Relaxed crystal structures

TiHCl (R-3m), relaxed in r2SCAN:
{"group": "R-3m", "cell": {"a": 3.357, "c": 26.835}, "sites": [["Ti", "6c", 0, 0, 0.1202], ["H", "6c", 0, 0, 0.1921], ["Cl", "6c", 0, 0, 0.3958]]}

TiFeSb (F-43m), no spin, relaxed in r2SCAN:
{"group": "F-43m", "cell": {"a": 5.892}, "sites": [["Ti", "4a", 0, 0, 0], ["Fe", "4c", 0.25, 0.25, 0.25], ["Sb", "4b", 0.5, 0.5, 0.5]]}
